Relaxed structures: Fm-3m SrTe(100) on Pm-3m SrZrO3(100)

4 cells of SrTe(100) on 5 of SrZrO3(100), with [01-1] along [012]; the film is strained by −2.0% and −2.0% in the plane and +0.8% along its normal. The learned potential PET-MAD placed the film on the substrate, for up to three pairs of terminations. DFT then relaxed up to 6 Å on each side of the interface, with the rest of the substrate held and the rest of the film rigid, and the same atoms of each slab alone.

The interface (75 O, 49 Sr, 24 Te and 25 Zr atoms), relaxed in r2SCAN+rVV10:
173
Lattice="4.1398 8.2797 0 -8.2797 4.1398 0 0 0 51.84" pbc="T T F"
O -2.088 2.053 6.797
O -6.228 6.193 6.797
O -2.088 6.193 6.797
O 2.052 6.193 6.797
O -2.088 10.333 6.797
Sr -8.268 4.151 7.108
Sr -4.128 4.151 7.108
Sr 0.012 4.151 7.108
Sr -4.128 8.29 7.108
Sr 0.012 8.29 7.108
Zr -2.071 2.069 8.822
Zr -6.21 6.209 8.822
Zr -2.071 6.209 8.822
Zr 2.069 6.209 8.822
Zr -2.071 10.349 8.822
O -0.002 2.063 8.879
O -6.213 4.137 8.879
O -2.073 4.137 8.879
O 2.067 4.137 8.879
O -4.142 6.203 8.879
O -0.003 6.203 8.879
O -2.073 8.277 8.879
O 2.067 8.277 8.879
O -4.142 10.342 8.879
O -0.002 10.342 8.879
O -2.07 2.069 10.954
Sr -4.14 4.137 11.015
Sr 0 4.137 11.015
O -6.21 6.209 10.954
O -2.07 6.209 10.954
O 2.069 6.209 10.954
Sr -4.14 8.277 11.015
Sr 0 8.277 11.015
O -2.07 10.348 10.954
Sr -4.14 12.417 11.015
O -4.14 2.07 13.01
Zr -2.07 2.07 13.01
O 0 2.07 13.01
O -6.21 4.14 13.01
O -2.07 4.14 13.01
O 2.07 4.14 13.01
Zr -6.21 6.21 13.01
O -4.14 6.21 13.01
Zr -2.07 6.21 13.01
O 0 6.21 13.01
Zr 2.07 6.21 13.01
O -2.07 8.28 13.01
O 2.07 8.28 13.01
O -4.14 10.35 13.01
Zr -2.07 10.35 13.01
Sr 0 0 15.08
O -2.07 2.07 15.08
Sr -4.14 4.14 15.08
Sr 0 4.14 15.08
O -6.21 6.21 15.08
O -2.07 6.21 15.08
O 2.07 6.21 15.08
Sr -4.14 8.28 15.08
Sr 0 8.28 15.08
O -2.07 10.35 15.08
O -4.14 2.07 17.15
Zr -2.07 2.07 17.15
O 0 2.07 17.15
O -6.21 4.14 17.15
O -2.07 4.14 17.15
O 2.07 4.14 17.15
Zr -6.21 6.21 17.15
O -4.14 6.21 17.15
Zr -2.07 6.21 17.15
O 0 6.21 17.15
Zr 2.07 6.21 17.15
O -2.07 8.28 17.15
O 2.07 8.28 17.15
O -4.14 10.35 17.15
Zr -2.07 10.35 17.15
Sr 0 0 19.22
O -2.07 2.07 19.22
Sr -4.14 4.14 19.22
Sr 0 4.14 19.22
O -6.21 6.21 19.22
O -2.07 6.21 19.22
O 2.07 6.21 19.22
Sr -4.14 8.28 19.22
Sr 0 8.28 19.22
O -2.07 10.35 19.22
O -4.118 6.367 21.042
O -4.16 10.176 21.043
O -2.006 4.134 21.144
O 2.023 8.284 21.14
O 0.019 1.979 21.349
Zr -2.07 2.069 21.273
O -4.158 2.163 21.345
O -6.215 4.138 21.274
Zr -6.191 6.23 21.261
Zr -2.08 6.194 21.298
Zr 2.081 6.224 21.297
Zr -2.09 10.328 21.261
O 1.93 4.154 21.408
O -1.929 8.263 21.411
O 0.002 6.212 21.523
O -2.07 2.066 23.342
Sr -4.2 4.064 23.29
Sr -8.222 4.216 23.288
O -5.705 6.145 23.276
Sr -4.139 8.28 23.263
O -2.574 10.411 23.277
Sr -0.091 4.197 23.436
O -2.424 5.865 23.398
O 2.425 6.553 23.397
Sr 0.085 8.216 23.442
O 0.019 2.07 24.875
O 2.08 4.171 24.862
O -2.08 8.245 24.87
O -0.021 10.348 24.871
O -6.211 4.139 24.992
O 0 6.206 25.067
Zr -6.226 6.199 25.172
Zr -2.056 10.361 25.174
Zr -2.073 2.067 25.341
Zr 2.137 6.153 25.364
Zr -2.14 6.261 25.368
O -1.898 4.106 25.753
O 1.893 8.307 25.752
O -4.233 6.226 25.857
O -4.049 10.327 25.857
Te 0.151 1.19 28.206
Te -4.3 2.924 28.202
Sr -1.155 4.134 28.225
Sr 1.149 8.263 28.223
Te 1.927 5.09 28.331
Sr -4.895 6.154 28.343
Te -1.934 7.303 28.337
Sr -3.393 10.378 28.343
Sr 0.022 1.057 31.609
Sr -4.172 3.051 31.609
Te -1.084 4.124 31.621
Te 1.074 8.264 31.621
Sr 2.026 5.145 31.668
Te -5.137 6.194 31.65
Sr -2.036 7.243 31.67
Te -3.152 10.334 31.65
Te -0.005 1.019 34.986
Te -4.145 3.089 34.986
Sr -1.04 4.124 34.986
Te 2.065 5.159 34.986
Sr -5.18 6.194 34.986
Te -2.075 7.229 34.986
Sr 1.03 8.264 34.986
Sr -3.11 10.334 34.986
Sr -0.005 1.019 38.351
Sr -4.145 3.089 38.351
Te -1.04 4.124 38.351
Sr 2.065 5.159 38.351
Te -5.18 6.194 38.351
Sr -2.075 7.229 38.351
Te 1.03 8.264 38.351
Te -3.11 10.334 38.351
Te -0.003 1.024 41.672
Te -4.143 3.094 41.672
Sr -1.036 4.126 41.718
Te 2.067 5.164 41.672
Sr -5.176 6.196 41.718
Te -2.073 7.234 41.672
Sr 1.034 8.266 41.718
Sr -3.106 10.336 41.718
Sr -0.003 1.019 44.944
Sr -4.143 3.089 44.944
Sr 2.067 5.159 44.944
Sr -2.073 7.229 44.944
Te -1.039 4.127 45.081
Te -5.179 6.197 45.081
Te 1.031 8.267 45.081
Te -3.109 10.336 45.081

The strained slab of Fm-3m SrTe(100) alone (24 Sr and 24 Te atoms), relaxed in r2SCAN+rVV10:
48
Lattice="4.1398 8.2797 0 -8.2797 4.1398 0 0 0 30.24" pbc="T T F"
Te -0.007 1.009 6.708
Te -4.147 3.078 6.708
Te 2.062 5.149 6.708
Te -2.077 7.217 6.708
Sr -1.041 4.11 6.844
Sr -5.181 6.18 6.843
Sr 1.03 8.252 6.843
Sr -3.112 10.319 6.847
Sr -0.007 1.007 10.069
Sr -4.147 3.076 10.067
Te -1.044 4.115 10.114
Sr 2.063 5.145 10.068
Te -5.182 6.184 10.114
Sr -2.076 7.216 10.069
Te 1.027 8.254 10.114
Te -3.114 10.324 10.115
Te -0.009 1.006 13.437
Te -4.149 3.076 13.437
Sr -1.044 4.111 13.437
Te 2.061 5.146 13.437
Sr -5.183 6.181 13.437
Te -2.079 7.216 13.437
Sr 1.026 8.251 13.437
Sr -3.114 10.321 13.437
Sr -0.009 1.006 16.803
Sr -4.149 3.076 16.803
Te -1.044 4.111 16.803
Sr 2.061 5.146 16.803
Te -5.183 6.181 16.803
Sr -2.079 7.216 16.803
Te 1.026 8.251 16.803
Te -3.114 10.321 16.803
Te -0.007 1.012 20.124
Te -4.146 3.081 20.124
Te 2.063 5.151 20.124
Te -2.076 7.221 20.124
Sr -1.04 4.114 20.169
Sr -5.18 6.184 20.169
Sr 1.03 8.254 20.169
Sr -3.11 10.324 20.169
Sr -0.007 1.007 23.396
Sr -4.146 3.077 23.396
Sr 2.063 5.147 23.396
Sr -2.077 7.217 23.396
Te -1.043 4.114 23.532
Te -5.183 6.184 23.532
Te 1.027 8.254 23.532
Te -3.113 10.324 23.532

The interface (75 O, 49 Sr, 24 Te and 25 Zr atoms), relaxed in r2SCAN+rVV10:
173
Lattice="4.1398 8.2797 0 -8.2797 4.1398 0 0 0 51.2" pbc="T T F"
Zr -2.072 2.065 6.619
O 0.002 2.064 6.632
O -6.204 4.136 6.631
O -2.064 4.136 6.631
Zr -6.212 6.205 6.619
O -4.138 6.204 6.632
Zr -2.072 6.205 6.619
O 0.002 6.204 6.632
Zr 2.068 6.205 6.619
O -6.204 8.276 6.631
O -2.064 8.276 6.631
O 2.075 8.276 6.631
O -4.138 10.344 6.632
Zr -2.072 10.345 6.619
O 0.002 10.344 6.632
Sr -4.148 4.134 8.453
Sr -0.008 4.134 8.453
Sr -4.148 8.274 8.453
Sr -0.008 8.274 8.453
Sr 4.132 8.274 8.453
O -2.065 2.068 8.572
O -6.205 6.208 8.572
O -2.065 6.208 8.572
O 2.075 6.208 8.572
O -2.065 10.348 8.572
O -4.136 2.07 10.659
Zr -2.069 2.069 10.664
O 0.004 2.07 10.659
O -6.196 4.139 10.661
O -2.056 4.139 10.661
Zr -6.209 6.209 10.664
O -4.136 6.21 10.659
Zr -2.069 6.209 10.664
O 0.004 6.21 10.659
Zr 2.071 6.209 10.664
O -6.196 8.279 10.661
O -2.056 8.279 10.661
O 2.084 8.279 10.661
O -4.136 10.35 10.659
Zr -2.069 10.349 10.664
Sr 0 0 12.71
O -2.07 2.07 12.71
Sr -4.14 4.14 12.71
Sr 0 4.14 12.71
O -6.21 6.21 12.71
O -2.07 6.21 12.71
O 2.07 6.21 12.71
Sr -4.14 8.28 12.71
Sr 0 8.28 12.71
O -2.07 10.35 12.71
O -4.14 2.07 14.78
Zr -2.07 2.07 14.78
O 0 2.07 14.78
O -6.21 4.14 14.78
O -2.07 4.14 14.78
O 2.07 4.14 14.78
Zr -6.21 6.21 14.78
O -4.14 6.21 14.78
Zr -2.07 6.21 14.78
O 0 6.21 14.78
Zr 2.07 6.21 14.78
O -2.07 8.28 14.78
O 2.07 8.28 14.78
O -4.14 10.35 14.78
Zr -2.07 10.35 14.78
Sr 0 0 16.85
O -2.07 2.07 16.85
Sr -4.14 4.14 16.85
Sr 0 4.14 16.85
O -6.21 6.21 16.85
O -2.07 6.21 16.85
O 2.07 6.21 16.85
Sr -4.14 8.28 16.85
Sr 0 8.28 16.85
O -2.07 10.35 16.85
O -4.14 2.07 18.919
Zr -2.07 2.07 18.919
O 0 2.07 18.919
O -6.21 4.14 18.919
O -2.07 4.14 18.919
O 2.07 4.14 18.919
Zr -6.21 6.21 18.919
O -4.14 6.21 18.919
Zr -2.07 6.21 18.919
O 0 6.21 18.919
Zr 2.07 6.21 18.919
O -2.07 8.28 18.919
O 2.07 8.28 18.919
O -4.14 10.35 18.919
Zr -2.07 10.35 18.919
Sr 0.046 8.289 20.838
Sr -0.027 0.052 20.919
O -2.088 1.729 20.874
Sr -4.219 4.237 20.9
Sr 0.115 4.224 20.929
O -6.174 6.072 21.023
O 1.887 6.254 21.026
O -2.057 6.359 21.018
Sr -3.994 8.31 21.006
O -2.085 10.325 21.005
O -1.825 4.179 22.621
O -4.164 2.366 22.744
O -0.019 1.992 22.822
Zr -2.102 2.157 22.842
O -4.105 10.294 22.89
O 2.089 4.184 22.997
O 1.976 8.313 23.017
O -4.2 6.124 23.093
Zr -6.261 6.246 23.148
Zr 2.114 6.267 23.137
O -2.191 8.228 23.118
Zr -2.046 10.329 23.128
Zr -2.106 6.175 23.157
O -6.332 4.135 23.462
O 0.008 6.248 23.487
Sr -0.136 0.384 24.846
O -2.158 2.198 24.826
Sr -4.194 3.861 24.849
Sr -0.319 4.108 24.829
Sr -4.211 8.379 24.817
Sr 0.318 8.348 24.876
O -2.414 5.564 25.148
O -1.51 9.953 25.127
O 2.67 6.532 25.178
O -6.705 6.635 25.184
Sr 1.264 2.902 27.722
Sr -2.856 5.168 27.737
Te 0.103 6.141 27.739
Te -6.109 4.061 27.769
Sr 3.116 6.975 27.758
Sr -1.055 9.364 27.836
Te -1.935 1.897 27.854
Te -4.01 8.142 28.013
Te -2.982 5.053 31.144
Sr 0.115 6.098 31.146
Sr -1.942 1.943 31.168
Te 1.152 2.999 31.151
Sr -6.098 4.041 31.154
Te 3.223 7.113 31.16
Te -0.925 9.21 31.169
Sr -4.026 8.154 31.262
Te -1.953 1.954 34.52
Sr 1.152 2.989 34.52
Te -6.093 4.024 34.52
Sr -2.988 5.059 34.52
Te 0.117 6.094 34.52
Sr 3.222 7.129 34.52
Te -4.023 8.164 34.52
Sr -0.918 9.199 34.52
Sr -1.953 1.954 37.886
Te 1.152 2.989 37.886
Sr -6.093 4.024 37.886
Te -2.988 5.059 37.886
Sr 0.117 6.094 37.886
Te 3.222 7.129 37.886
Sr -4.023 8.164 37.886
Te -0.918 9.199 37.886
Te -1.951 1.959 41.207
Te -6.09 4.029 41.207
Te 0.119 6.099 41.207
Te -4.021 8.169 41.207
Sr 1.156 2.991 41.252
Sr -2.984 5.061 41.252
Sr 3.226 7.131 41.252
Sr -0.914 9.201 41.252
Sr -1.951 1.954 44.479
Sr -6.09 4.024 44.479
Sr 0.119 6.094 44.479
Sr -4.021 8.164 44.479
Te 1.153 2.992 44.615
Te -2.987 5.062 44.615
Te 3.223 7.131 44.615
Te -0.917 9.202 44.615
